Relaxed point defects in PS2IZn4 (I-4)

Each is one defect in a periodic cell, named by the atoms that it adds and removes. Nearby atoms may have rearranged, and its site needn't be the most stable one. Unless it was free, the lattice is the bulk crystal's, which may come from another functional.

One I vacancy (I5P6S12Zn24, charge +1), loosely relaxed in r2SCAN:
47
Lattice="2.8032 -8.4096 -5.6419 2.8032 8.4096 -5.6419 8.4096 -2.8032 5.6419" pbc="T T T"
S 5.627 -2.816 -8.467
I 8.411 -0.009 -8.464
Zn 4.355 -3.978 -6.869
Zn 6.852 -1.617 -6.87
Zn 4.404 1.637 -6.857
S 5.608 -5.605 -5.661
P 8.392 -2.832 -5.669
P 2.809 -2.801 -5.648
S 5.613 -0.002 -5.624
S 11.196 -0.002 -5.646
P 2.844 2.789 -5.629
P 8.371 2.836 -5.611
Zn 3.887 4.493 -4.56
Zn 7.339 1.125 -4.536
Zn 3.967 -6.845 -4.436
Zn 7.236 -4.388 -4.429
Zn 12.844 -4.367 -4.431
Zn 3.983 -1.258 -4.422
Zn 9.589 -1.272 -4.434
S 2.801 -5.598 -2.833
S 8.384 -5.602 -2.8
I 5.606 -2.826 -2.819
I 11.224 -2.814 -2.81
S 2.816 0.03 -2.837
S 8.398 0 -2.818
I 11.214 2.797 -2.821
S 8.38 5.609 -2.837
Zn 9.647 -10.026 -1.222
Zn 7.135 -6.772 -1.186
Zn 4.021 -4.429 -1.222
Zn 9.644 -4.432 -1.201
Zn 1.557 -1.166 -1.239
Zn 7.152 -1.207 -1.23
Zn 9.684 1.163 -1.218
Zn 3.923 1.075 -1.1
Zn 7.282 4.526 -1.114
S 2.807 -2.791 0.001
S 8.404 -2.8 0.001
P 5.634 0.037 -0.025
S 8.407 2.793 -0.025
Zn 10.035 -7.172 1.194
Zn 6.793 -4.038 1.222
Zn 10.02 -1.552 1.205
Zn 4.433 -1.525 1.201
Zn 6.764 1.601 1.222
I 8.404 0.002 2.808
P 8.408 -2.804 5.629

One I vacancy (I5P6S12Zn24, charge -1), relaxed in r2SCAN:
47
Lattice="2.8032 -8.4096 -5.6419 2.8032 8.4096 -5.6419 8.4096 -2.8032 5.6419" pbc="T T T"
S 5.616 -2.847 -8.466
I 8.384 0.008 -8.456
S 5.599 2.794 -8.45
Zn 4.401 -4.031 -6.785
Zn 6.826 -1.619 -6.848
Zn 4.41 1.571 -6.83
S 5.64 -5.624 -5.694
P 8.368 -2.862 -5.661
P 2.814 -8.376 -5.65
S 5.595 -0.043 -5.63
S 11.161 -0.018 -5.626
P 2.845 2.777 -5.637
P 8.215 2.739 -5.439
Zn 4.018 -6.761 -4.498
Zn 3.93 -1.266 -4.498
Zn 3.954 4.4 -4.481
Zn 7.158 -4.421 -4.444
Zn 12.868 -4.364 -4.436
Zn 9.499 -1.245 -4.443
Zn 6.732 1.577 -3.907
S 8.3 -5.656 -2.776
I 5.602 -2.832 -2.775
I 11.183 -2.849 -2.822
S 8.396 0.004 -2.81
S 2.938 0.052 -2.848
S 8.344 5.637 -2.842
Zn 5.036 1.233 -2.128
Zn 9.626 -10.032 -1.22
Zn 9.599 -4.501 -1.216
Zn 4.039 -4.445 -1.17
Zn 1.663 -1.036 -1.225
Zn 9.667 1.13 -1.222
Zn 7.216 4.464 -1.165
Zn 7.004 -6.776 -1.073
Zn 7.267 -1.184 -1.136
P 5.62 0.052 -0.123
P 11.182 -5.661 -0.027
S 8.421 -2.864 0.048
S 2.786 -2.78 0.004
S 8.407 2.794 -0.008
Zn 4.421 -1.472 1.129
Zn 10.013 -7.203 1.223
Zn 6.711 -4.065 1.201
Zn 10.09 -1.601 1.231
Zn 6.714 1.564 1.198
I 8.431 -5.584 2.849
I 8.398 -0.023 2.804

One S vacancy (I6P6S11Zn24, charge +2), loosely relaxed in r2SCAN:
47
Lattice="2.8032 -8.4096 -5.6419 2.8032 8.4096 -5.6419 8.4096 -2.8032 5.6419" pbc="T T T"
S 5.586 -2.869 -8.523
I 8.353 0.007 -8.432
Zn 7.24 -2.074 -7.257
Zn 3.993 2.047 -7.31
Zn 4.405 -4.035 -6.853
S 11.19 -0.006 -5.669
S 5.607 -5.625 -5.635
P 8.46 -2.851 -5.576
P 13.976 -2.786 -5.644
P 2.809 2.781 -5.59
Zn 3.961 -6.854 -4.474
Zn 12.847 -4.365 -4.458
Zn 9.599 -1.211 -4.459
Zn 4.027 4.353 -4.486
Zn 7.211 -4.411 -4.435
Zn 3.536 -1.615 -4.034
Zn 7.695 1.623 -4.031
S 2.838 -5.507 -2.901
I 5.629 -2.754 -2.85
S 8.401 -5.596 -2.825
I 11.241 -2.818 -2.823
S 2.746 0.038 -2.758
S 8.484 -0.031 -2.756
I 5.621 2.757 -2.829
I 11.215 2.785 -2.832
S 8.383 5.596 -2.826
Zn 9.627 -10.041 -1.242
Zn 7.203 -6.785 -1.222
Zn 4.017 -4.384 -1.193
Zn 9.602 -4.393 -1.23
Zn 1.515 -1.168 -1.164
Zn 7.156 -1.145 -1.163
Zn 4.057 1.161 -1.166
Zn 7.225 4.411 -1.176
Zn 9.668 1.195 -1.12
P 11.203 -5.613 -0.119
P 5.649 -5.541 -0.069
S 2.796 -2.787 0.003
S 8.414 -2.782 -0.013
P 5.606 0.008 0.039
S 8.415 2.79 0.03
Zn 10.012 -7.157 1.095
Zn 6.795 -3.982 1.192
Zn 4.431 -1.561 1.221
Zn 10.009 -1.599 1.207
Zn 6.786 1.559 1.242
I 8.414 -0.03 2.824

One S vacancy (I6P6S11Zn24, charge -2), relaxed in r2SCAN:
47
Lattice="2.8032 -8.4096 -5.6419 2.8032 8.4096 -5.6419 8.4096 -2.8032 5.6419" pbc="T T T"
S 5.602 -2.756 -8.456
Zn 4.395 -3.908 -6.817
Zn 6.869 -1.565 -6.849
Zn 4.693 2.066 -6.763
Zn 6.542 3.543 -6.756
S 5.612 -5.587 -5.683
P 8.41 -2.785 -5.641
P 2.807 -2.739 -5.635
S 5.632 -0.012 -5.589
S 5.601 5.613 -5.602
Zn 3.533 -6.536 -4.536
Zn 7.195 -4.349 -4.457
Zn 7.315 1.195 -4.467
Zn 3.919 4.418 -4.464
Zn 12.815 -4.339 -4.434
Zn 4.033 -1.239 -4.409
Zn 9.628 -1.242 -4.443
I 5.484 -8.28 -2.88
S 8.384 5.59 -2.851
S 8.425 -5.564 -2.842
I 11.323 -2.682 -2.779
S 2.8 -0.004 -2.805
S 8.398 -0.044 -2.797
I 5.613 2.791 -2.846
I 5.521 -2.935 -2.748
Zn 9.602 -10.093 -1.192
Zn 7.181 -6.807 -1.24
Zn 9.691 -4.381 -1.231
Zn 1.555 -1.24 -1.215
Zn 7.124 -1.22 -1.212
Zn 4.026 1.194 -1.192
Zn 9.65 1.176 -1.215
Zn 7.149 4.433 -1.218
S 8.385 -8.43 -0.063
P 5.668 -5.611 0
S 8.408 -2.805 0.016
P 5.591 -0.006 0.01
P 11.177 -0.002 0.016
S 8.387 2.804 -0.008
P 11.212 5.559 -0.045
Zn 10.462 -7.487 1.101
Zn 6.83 -4.094 1.241
Zn 10.042 -1.57 1.219
Zn 4.357 -1.536 1.23
Zn 6.772 1.563 1.207
I 8.526 -5.756 2.78
I 8.407 0 2.851

One S vacancy (I6P6S11Zn24, charge -1, atomic moments summing to 0.6 μB), relaxed in r2SCAN:
47
Lattice="2.8032 -8.4096 -5.6419 2.8032 8.4096 -5.6419 8.4096 -2.8032 5.6419" pbc="T T T"
S 5.606 -2.75 -8.459
Zn 4.406 -3.929 -6.841
Zn 6.872 -1.574 -6.845
Zn 4.681 1.972 -6.828
P 8.406 2.783 -5.659
S 5.593 -5.588 -5.645
P 2.82 -2.8 -5.622
P 8.42 -2.781 -5.63
S 5.621 0.004 -5.612
P 2.829 2.812 -5.649
S 5.581 5.597 -5.647
Zn 3.621 -6.547 -4.473
Zn 7.205 -4.338 -4.432
Zn 12.813 -4.313 -4.42
Zn 4.026 -1.257 -4.408
Zn 9.638 -1.257 -4.407
Zn 7.289 1.186 -4.434
Zn 3.944 4.41 -4.427
I 5.498 -8.309 -2.882
S 8.372 5.597 -2.86
S 8.42 -5.587 -2.83
S 2.8 0.001 -2.822
S 8.41 -0.032 -2.791
I 5.611 2.79 -2.823
I 5.522 -2.927 -2.746
I 11.321 -2.71 -2.743
Zn 9.606 -10.071 -1.233
Zn 7.162 -6.808 -1.233
Zn 3.746 -4.782 -1.187
Zn 9.674 -4.435 -1.204
Zn 1.543 -1.191 -1.217
Zn 7.139 -1.217 -1.21
Zn 4.015 1.193 -1.195
Zn 9.675 1.188 -1.214
Zn 7.152 4.433 -1.214
S 8.407 -8.425 -0.031
S 8.411 -2.821 0.008
P 5.595 0 -0.007
S 8.409 2.813 -0.004
Zn 10.361 -7.464 1.17
Zn 6.781 -4.08 1.204
Zn 4.373 -1.552 1.185
Zn 10.061 -1.566 1.19
Zn 6.779 1.563 1.201
I 8.501 -5.712 2.778
I 8.426 0.003 2.823
P 8.396 -2.789 5.618

One P vacancy (I6P5S12Zn24, charge +3), loosely relaxed in r2SCAN:
47
Lattice="2.8032 -8.4096 -5.6419 2.8032 8.4096 -5.6419 8.4096 -2.8032 5.6419" pbc="T T T"
I 8.347 -0.018 -8.537
S 5.627 -2.837 -8.432
S 5.541 2.862 -8.439
Zn 4.39 -3.98 -6.772
Zn 6.82 -1.586 -6.813
Zn 4.389 1.601 -6.795
S 5.707 -5.577 -5.669
P 8.422 -2.757 -5.676
P 2.833 -2.752 -5.648
S 5.636 0.024 -5.631
P 8.4 2.813 -5.613
S 5.569 5.538 -5.571
Zn 4.046 -1.212 -4.454
Zn 7.317 -4.297 -4.412
Zn 9.54 -1.212 -4.445
Zn 7.246 1.246 -4.399
Zn 3.927 4.26 -4.383
Zn 4.477 -6.297 -3.967
Zn 12.312 -4.9 -3.98
I 11.3 -2.773 -2.911
S 8.428 -5.605 -2.836
I 5.61 -2.827 -2.817
S 2.834 0.047 -2.842
S 8.414 -0.002 -2.825
I 5.614 2.787 -2.801
S 8.39 5.566 -2.838
I 11.182 2.855 -2.745
Zn 9.116 -9.508 -1.662
Zn 2.062 -1.668 -1.665
Zn 7.147 -6.688 -1.219
Zn 4.048 -4.432 -1.161
Zn 9.675 -4.428 -1.241
Zn 7.191 -1.2 -1.25
Zn 4.114 1.134 -1.2
Zn 9.643 1.095 -1.201
Zn 7.133 4.433 -1.209
S 8.42 -2.829 -0.057
S 8.336 2.725 -0.052
P 5.627 -0.076 -0.008
P 11.199 -0.046 -0.002
S 8.363 -8.311 0.053
Zn 6.819 -4.012 1.133
Zn 4.431 -1.621 1.149
Zn 10.009 -1.634 1.134
Zn 10.055 -7.091 1.187
Zn 6.71 1.508 1.206
I 8.458 -0.085 2.888

One P vacancy (I6P5S12Zn24, charge -3), relaxed in r2SCAN:
47
Lattice="2.8032 -8.4096 -5.6419 2.8032 8.4096 -5.6419 8.4096 -2.8032 5.6419" pbc="T T T"
S 5.593 -2.66 -8.495
S 5.643 2.734 -8.447
Zn 4.436 -3.9 -6.941
Zn 6.887 -1.629 -6.892
Zn 4.345 1.689 -6.863
S 5.679 -5.52 -5.742
P 2.824 -2.83 -5.662
P 8.455 -2.756 -5.634
S 5.602 0.003 -5.65
S 11.152 0.084 -5.525
S 5.706 5.492 -5.504
Zn 3.793 -7.161 -5.431
Zn 7.269 -4.359 -4.491
Zn 3.919 -1.191 -4.466
Zn 9.595 -1.225 -4.358
Zn 7.214 1.246 -4.436
Zn 3.898 4.431 -4.391
I 5.618 -8.371 -2.833
S 8.394 -5.612 -2.837
I 5.585 -2.836 -2.833
I 11.228 -2.836 -2.802
S 2.726 -0.052 -2.845
S 8.346 -0.013 -2.795
I 5.587 2.768 -2.812
Zn 7.142 -6.806 -1.217
Zn 4.004 -4.522 -1.193
Zn 9.662 -4.439 -1.215
Zn 7.125 -1.207 -1.177
Zn 3.933 1.092 -1.214
Zn 9.627 1.2 -1.23
Zn 7.219 4.465 -1.212
Zn 9.842 -10.123 -0.487
Zn 1.479 -1.078 -0.464
S 8.322 2.748 -0.058
P 5.631 -5.603 0.027
S 8.39 -2.828 0.008
P 5.534 -0.058 0.013
P 11.183 0.03 0.011
Zn 10.311 4.363 0.34
Zn 10.041 -1.551 1.235
Zn 6.758 1.515 1.162
Zn 10.126 -7.221 1.257
Zn 6.771 -4.068 1.309
Zn 4.493 -1.641 1.34
I 8.381 0.024 2.796
I 8.462 -5.611 2.862
S 5.735 -2.762 2.931

One P vacancy (I6P5S12Zn24, charge +1), relaxed in r2SCAN:
47
Lattice="2.8032 -8.4096 -5.6419 2.8032 8.4096 -5.6419 8.4096 -2.8032 5.6419" pbc="T T T"
S 5.48 -2.587 -8.649
S 5.547 2.834 -8.437
Zn 4.281 -3.853 -7.051
Zn 6.768 -1.658 -6.924
Zn 4.31 1.573 -6.81
Zn 12.499 -2.08 -6.391
S 5.654 -5.503 -5.756
P 8.399 -2.747 -5.709
S 5.607 -0.006 -5.66
S 11.241 -0.081 -5.633
P 8.467 2.754 -5.624
S 5.633 5.54 -5.55
Zn 12.764 -3.989 -4.834
Zn 7.314 -4.321 -4.451
Zn 3.993 -1.227 -4.483
Zn 9.559 -1.22 -4.421
Zn 7.221 1.229 -4.435
Zn 3.82 4.383 -4.403
Zn 4.441 -6.306 -4.068
I 5.547 -8.392 -2.911
I 5.544 2.802 -2.854
S 8.397 -5.615 -2.825
I 5.59 -2.835 -2.813
I 11.161 -2.803 -2.799
S 2.819 0.038 -2.833
S 8.368 0.004 -2.819
I 11.22 2.812 -2.757
S 8.44 5.594 -2.754
Zn 2.033 -1.637 -1.589
Zn 7.23 -6.838 -1.196
Zn 9.611 -4.417 -1.203
Zn 7.158 -1.185 -1.211
Zn 9.57 1.14 -1.167
Zn 4.092 1.162 -1.185
Zn 7.127 4.387 -1.234
Zn 4.076 -4.489 -1.144
P 11.199 -5.591 -0.015
S 8.368 -2.814 0.01
P 5.627 -0.013 0.034
P 11.164 -0.017 0.006
S 8.359 2.776 -0.004
Zn 10.012 -7.187 1.134
Zn 6.742 -4.019 1.229
Zn 9.929 -1.533 1.221
Zn 4.521 -1.587 1.264
Zn 6.819 1.517 1.28
I 8.372 -0.16 2.994

One P vacancy (I6P5S12Zn24, charge -1), relaxed in r2SCAN:
47
Lattice="2.8032 -8.4096 -5.6419 2.8032 8.4096 -5.6419 8.4096 -2.8032 5.6419" pbc="T T T"
S 5.649 -2.753 -8.494
S 5.593 2.79 -8.48
Zn 4.401 -3.9 -6.912
Zn 6.877 -1.591 -6.873
Zn 4.355 1.599 -6.888
S 5.561 -5.602 -5.694
P 8.417 -2.806 -5.663
S 11.125 0.021 -5.656
S 5.563 -0.03 -5.594
P 2.83 2.768 -5.612
P 8.402 2.816 -5.612
S 5.73 5.569 -5.511
Zn 3.499 -6.667 -4.984
Zn 7.19 -4.363 -4.48
Zn 9.59 -1.28 -4.405
Zn 7.225 1.215 -4.432
Zn 4.04 4.326 -4.383
Zn 3.858 -1.233 -4.338
I 11.35 -2.871 -2.952
I 5.502 -8.348 -2.928
S 8.374 -5.576 -2.851
I 11.213 2.713 -2.865
I 5.578 -2.807 -2.809
S 8.392 -0.046 -2.807
I 5.635 2.741 -2.753
S 2.567 -0.104 -2.639
Zn 7.101 -6.78 -1.256
Zn 9.674 -4.409 -1.267
Zn 4.012 -4.473 -1.2
Zn 7.15 -1.181 -1.177
Zn 3.944 1.089 -1.174
Zn 9.66 1.119 -1.209
Zn 7.268 4.507 -1.198
Zn 10.04 -9.849 -0.87
Zn 1.231 -1.365 -0.801
P 11.205 -5.6 -0.021
S 8.418 -2.813 -0.002
P 5.597 0.013 0.03
S 8.461 2.815 -0.05
Zn 10.524 3.908 0.681
Zn 10.014 -7.198 1.169
Zn 6.793 1.63 1.163
Zn 6.773 -4.025 1.265
Zn 10.06 -1.604 1.262
Zn 4.541 -1.536 1.388
I 8.437 0.102 2.734
S 5.851 -2.699 3.004

One P vacancy (I6P5S12Zn24, charge +2, atomic moments summing to 0.4 μB), loosely relaxed in r2SCAN:
47
Lattice="2.8032 -8.4096 -5.6419 2.8032 8.4096 -5.6419 8.4096 -2.8032 5.6419" pbc="T T T"
S 5.629 -2.806 -8.465
I 8.354 -0.023 -8.513
S 5.535 2.836 -8.444
Zn 4.38 -3.911 -6.825
Zn 6.803 -1.628 -6.802
Zn 4.344 1.547 -6.814
S 5.679 -5.562 -5.684
P 8.441 -2.776 -5.68
P 2.819 -2.746 -5.64
S 5.598 -0.014 -5.603
S 11.176 0.061 -5.606
P 8.39 2.803 -5.633
S 5.583 5.538 -5.573
Zn 12.858 -4.54 -4.506
Zn 7.308 -4.312 -4.426
Zn 9.575 -1.263 -4.405
Zn 3.966 -1.216 -4.37
Zn 7.239 1.22 -4.423
Zn 3.96 4.271 -4.373
Zn 4.442 -6.347 -4.008
I 11.342 -2.842 -2.941
S 8.422 -5.602 -2.835
I 5.598 -2.829 -2.806
S 8.402 -0.029 -2.831
I 5.608 2.74 -2.793
I 11.17 2.785 -2.798
S 8.396 5.551 -2.845
S 2.71 -0.023 -2.73
Zn 9.206 -9.604 -1.606
Zn 9.684 -4.412 -1.26
Zn 1.611 -1.429 -1.261
Zn 7.148 -6.715 -1.227
Zn 4.032 -4.428 -1.18
Zn 7.17 -1.193 -1.228
Zn 4.069 1.114 -1.202
Zn 9.631 1.088 -1.205
Zn 7.151 4.385 -1.215
S 8.426 -2.816 -0.043
P 5.628 -0.033 0.016
P 11.204 -0.048 0.011
S 8.401 2.752 -0.046
Zn 6.826 -4.039 1.13
Zn 10.06 -7.11 1.181
Zn 4.441 -1.617 1.152
Zn 10.038 -1.635 1.189
Zn 6.777 1.554 1.208
I 8.45 -0.056 2.888

One P vacancy (I6P5S12Zn24, charge -2, atomic moments summing to 0.5 μB), relaxed in r2SCAN:
47
Lattice="2.8032 -8.4096 -5.6419 2.8032 8.4096 -5.6419 8.4096 -2.8032 5.6419" pbc="T T T"
S 5.52 -2.581 -8.623
S 5.659 2.729 -8.425
Zn 4.361 -3.895 -7.029
Zn 6.868 -1.573 -6.958
Zn 4.351 1.733 -6.847
Zn 12.672 -1.994 -5.97
S 5.638 -5.51 -5.821
P 8.388 -2.759 -5.665
S 5.615 0.025 -5.692
Zn 3.941 -7.287 -5.585
S 5.683 5.541 -5.556
S 11.232 -0.021 -5.508
Zn 12.663 -4.09 -4.718
Zn 3.993 -1.241 -4.552
Zn 7.225 -4.372 -4.487
Zn 9.544 -1.212 -4.396
Zn 7.218 1.25 -4.444
Zn 3.904 4.445 -4.442
S 2.877 -0.006 -2.959
I 5.603 -8.349 -2.857
S 8.37 -5.621 -2.831
I 5.588 -2.838 -2.834
S 8.35 0.02 -2.793
I 5.602 2.841 -2.85
I 11.082 -2.789 -2.676
Zn 7.198 -6.863 -1.176
Zn 4.043 -4.53 -1.181
Zn 9.581 -4.469 -1.158
Zn 7.13 -1.197 -1.187
Zn 4.014 1.15 -1.242
Zn 9.636 1.215 -1.225
Zn 7.205 4.483 -1.194
Zn 1.87 -0.956 -0.919
P 11.207 -5.651 -0.035
P 5.68 -5.62 0.046
S 8.358 -2.823 0.04
P 5.544 -0.051 0.012
P 11.169 0.039 0.017
S 8.293 2.726 -0.019
Zn 10.007 -1.546 1.208
Zn 6.749 1.483 1.228
Zn 10.161 -7.254 1.272
Zn 6.773 -4.072 1.361
Zn 4.486 -1.615 1.358
I 8.381 -0.041 2.837
I 8.523 -5.491 3.013
S 5.726 -2.756 2.958

One P vacancy (I6P5S12Zn24, charge -4, atomic moments summing to 0.5 μB), loosely relaxed in r2SCAN:
47
Lattice="2.8032 -8.4096 -5.6419 2.8032 8.4096 -5.6419 8.4096 -2.8032 5.6419" pbc="T T T"
S 5.602 -2.651 -8.5
S 5.687 2.756 -8.41
Zn 4.419 -3.874 -6.973
Zn 6.892 -1.634 -6.88
Zn 4.358 1.71 -6.863
S 5.681 -5.44 -5.78
S 5.625 0.02 -5.671
P 8.469 -2.765 -5.635
S 11.163 0.053 -5.531
S 5.734 5.503 -5.462
Zn 3.784 -6.926 -5.423
Zn 7.273 -4.364 -4.503
Zn 3.922 -1.185 -4.549
Zn 9.582 -1.21 -4.371
Zn 7.187 1.307 -4.4
Zn 3.944 4.419 -4.374
S 2.719 -0.048 -3.018
S 8.387 -5.621 -2.854
I 5.582 -2.818 -2.867
I 5.663 -8.404 -2.789
I 11.229 -2.818 -2.795
S 8.347 0.007 -2.804
I 5.592 2.754 -2.775
Zn 9.666 1.244 -1.287
Zn 7.158 -6.814 -1.198
Zn 4.022 -4.483 -1.158
Zn 9.633 -4.432 -1.231
Zn 7.072 -1.164 -1.211
Zn 7.254 4.476 -1.223
Zn 3.365 0.671 -0.855
Zn 9.872 -10.233 -0.364
Zn 1.491 -0.968 -0.223
P 11.213 -5.636 -0.068
S 8.368 -2.796 -0.054
S 8.356 2.751 -0.059
P 5.649 -5.597 0.033
P 5.469 -0.037 -0.02
P 11.199 0.076 -0.023
Zn 10.346 4.222 0.387
Zn 10.049 -1.524 1.149
Zn 6.738 1.508 1.114
Zn 10.221 -7.332 1.16
Zn 6.814 -4.073 1.303
Zn 4.586 -1.673 1.343
I 8.39 0.03 2.735
I 8.505 -5.603 2.822
S 5.798 -2.778 2.937

One Zn vacancy (I6P6S12Zn23, charge -2), relaxed in r2SCAN:
47
Lattice="2.8032 -8.4096 -5.6419 2.8032 8.4096 -5.6419 8.4096 -2.8032 5.6419" pbc="T T T"
S 5.595 -2.778 -8.47
S 5.625 2.742 -8.413
Zn 6.907 -1.565 -6.928
Zn 4.348 1.694 -6.862
Zn 4.458 -3.997 -6.805
S 5.661 -5.589 -5.668
P 8.435 -2.752 -5.66
P 2.826 -2.833 -5.641
S 5.594 0.002 -5.643
S 5.593 5.617 -5.629
P 2.875 -8.292 -5.481
Zn 7.254 -4.39 -4.552
Zn 12.901 -4.363 -4.558
Zn 7.241 1.234 -4.462
Zn 3.97 -1.244 -4.435
Zn 9.634 -1.217 -4.443
Zn 3.961 4.396 -4.429
I 5.549 -8.344 -2.901
S 8.394 -5.598 -2.84
I 5.615 -2.828 -2.831
I 11.198 -2.826 -2.806
S 2.785 -0.013 -2.814
S 8.397 -0.01 -2.825
I 5.629 2.792 -2.846
I 11.229 2.77 -2.836
Zn 7.123 -6.848 -1.267
Zn 3.963 -4.472 -1.208
Zn 9.665 -4.472 -1.215
Zn 7.148 -1.205 -1.219
Zn 4 1.207 -1.181
Zn 9.64 1.177 -1.22
Zn 7.178 4.451 -1.217
Zn 9.698 -10.144 -1.133
Zn 1.476 -1.103 -1.119
S 8.431 -8.406 -0.013
P 5.613 -5.604 -0.024
S 8.412 -2.824 0.002
P 5.595 -0.01 -0.017
P 11.18 0.007 0.03
S 8.38 2.783 -0.016
Zn 10.17 -7.289 1.234
Zn 6.772 -4.06 1.218
Zn 10.018 -1.561 1.248
Zn 6.768 1.543 1.212
Zn 4.377 -1.516 1.258
S 5.605 -2.792 2.809
I 8.406 -0.002 2.841

One Zn vacancy (I6P6S12Zn23, charge -1, atomic moments summing to 0.5 μB), relaxed in r2SCAN:
47
Lattice="2.8032 -8.4096 -5.6419 2.8032 8.4096 -5.6419 8.4096 -2.8032 5.6419" pbc="T T T"
S 5.605 -2.789 -8.449
S 5.611 2.726 -8.44
Zn 6.917 -1.549 -6.914
Zn 4.456 -4 -6.773
Zn 4.373 1.708 -6.832
S 5.642 -5.61 -5.654
P 8.427 -2.759 -5.653
P 2.825 -2.819 -5.633
S 5.606 0.004 -5.64
S 5.628 5.594 -5.616
Zn 7.229 -4.386 -4.536
Zn 12.792 -4.431 -4.399
Zn 3.992 -1.244 -4.435
Zn 9.612 -1.216 -4.443
Zn 7.238 1.235 -4.449
Zn 3.965 4.388 -4.426
I 5.514 -8.343 -2.942
S 8.395 -5.593 -2.842
I 5.609 -2.827 -2.821
I 11.217 -2.812 -2.803
S 2.833 0.019 -2.81
S 8.412 0 -2.821
I 5.646 2.819 -2.838
I 11.225 2.808 -2.793
Zn 7.108 -6.811 -1.289
Zn 9.618 -9.971 -1.187
Zn 3.989 -4.5 -1.238
Zn 9.656 -4.478 -1.209
Zn 1.667 -1.19 -1.196
Zn 7.156 -1.202 -1.228
Zn 4.051 1.243 -1.169
Zn 9.64 1.174 -1.203
Zn 7.172 4.462 -1.215
P 11.109 5.445 -0.122
S 8.416 -8.363 0.01
P 5.613 -5.606 -0.01
S 8.416 -2.821 -0.006
P 5.612 -0.013 -0.014
P 11.182 0.007 0.036
S 8.373 2.786 -0.001
Zn 6.776 -4.045 1.206
Zn 10.023 -1.581 1.231
Zn 6.756 1.544 1.223
Zn 10.163 -7.236 1.266
Zn 4.396 -1.501 1.265
S 5.619 -2.775 2.824
I 8.417 -0.008 2.856

One interstitial I atom (I7P6S12Zn24, charge +1), loosely relaxed in r2SCAN:
49
Lattice="2.8032 -8.4096 -5.6419 2.8032 8.4096 -5.6419 8.4096 -2.8032 5.6419" pbc="T T T"
S 5.609 2.773 -8.411
S 5.596 -2.531 -8.238
Zn 4.305 1.383 -7.102
Zn 4.422 -4.033 -6.793
Zn 6.903 -1.486 -6.631
P 2.914 -8.358 -5.6
S 5.691 -5.615 -5.627
P 2.823 -2.853 -5.635
P 8.447 -2.773 -5.569
S 5.524 0.039 -5.578
P 8.371 2.717 -5.579
Zn 4.079 -6.799 -4.382
Zn 7.292 -4.371 -4.392
Zn 12.937 -4.293 -4.407
Zn 3.958 -1.287 -4.416
Zn 9.637 -1.207 -4.419
Zn 7.176 1.186 -4.388
I 3.822 2.996 -4.422
Zn 4.377 5.502 -4.113
I 11.126 -2.994 -2.944
S 2.829 0.038 -2.868
I 5.665 -8.409 -2.765
S 8.408 -5.694 -2.826
I 5.569 -2.865 -2.823
S 8.367 -0.089 -2.849
I 11.267 2.759 -2.722
I 6.085 2.691 -2.37
Zn 9.477 1.246 -1.295
Zn 9.767 -9.972 -1.156
Zn 9.616 -4.583 -1.2
Zn 7.154 -1.279 -1.225
Zn 1.632 -1.064 -1.248
Zn 4.117 1.146 -1.165
Zn 7.185 -6.789 -1.15
Zn 4.042 -4.492 -1.138
Zn 7.341 4.561 -1.013
P 10.735 -0.531 -0.535
S 8.219 -3.06 -0.052
S 3.067 -2.55 -0.059
S 8.461 -8.405 0.035
P 5.733 0.013 0.027
S 8.576 2.825 0.117
Zn 9.792 -1.9 1.109
Zn 10.076 -7.194 1.246
Zn 6.898 1.569 1.237
Zn 6.695 -4.178 1.328
Zn 4.682 -1.471 1.348
I 8.542 -0.026 2.787
S 5.724 -2.786 2.926

One interstitial I atom (I7P6S12Zn24, charge -1), relaxed in r2SCAN:
49
Lattice="2.8032 -8.4096 -5.6419 2.8032 8.4096 -5.6419 8.4096 -2.8032 5.6419" pbc="T T T"
Zn 4.844 -1.112 -9.523
I 8.405 0.017 -8.327
S 5.636 2.83 -8.325
S 5.759 -2.658 -8.146
Zn 4.373 -4.003 -6.799
Zn 6.978 -1.559 -6.486
Zn 4.485 1.772 -6.523
S 5.667 -5.61 -5.576
P 8.53 -2.997 -5.596
P 2.826 -2.814 -5.6
S 5.559 5.688 -5.553
P 2.868 -8.294 -5.549
S 11.221 0.019 -5.521
S 5.702 0.079 -5.376
P 8.309 2.834 -5.424
Zn 9.816 -1.514 -4.471
Zn 4.003 -1.237 -4.413
Zn 3.733 4.657 -4.421
Zn 4.049 -6.732 -4.339
Zn 7.367 -4.517 -4.297
I 11.13 -5.408 -4.212
Zn 7.369 1.347 -3.943
I 5.102 2.925 -2.974
I 5.541 -2.95 -2.851
S 8.471 -0.488 -2.939
S 2.739 -0.033 -2.852
S 8.275 -5.711 -2.585
I 11.355 -2.568 -2.428
S 7.982 2.328 -1.791
Zn 9.738 0.867 -1.535
Zn 7.05 4.416 -1.51
Zn 7.112 -1.405 -1.292
Zn 3.95 1.182 -1.281
Zn 9.643 -9.981 -1.096
Zn 9.574 -4.535 -1.133
Zn 4.015 -4.391 -1.057
Zn 1.567 -1.116 -1.149
Zn 7.044 -6.72 -0.998
P 5.482 -0.164 -0.195
Zn 6.987 1.412 0.029
S 8.408 -2.815 0.062
P 11.134 0.149 0.071
Zn 9.983 -1.493 1.248
Zn 10.096 -7.162 1.3
Zn 6.787 -3.999 1.274
Zn 4.391 -1.491 1.31
I 8.516 -5.559 2.836
S 5.642 -2.671 2.841
I 8.433 -0.115 2.962
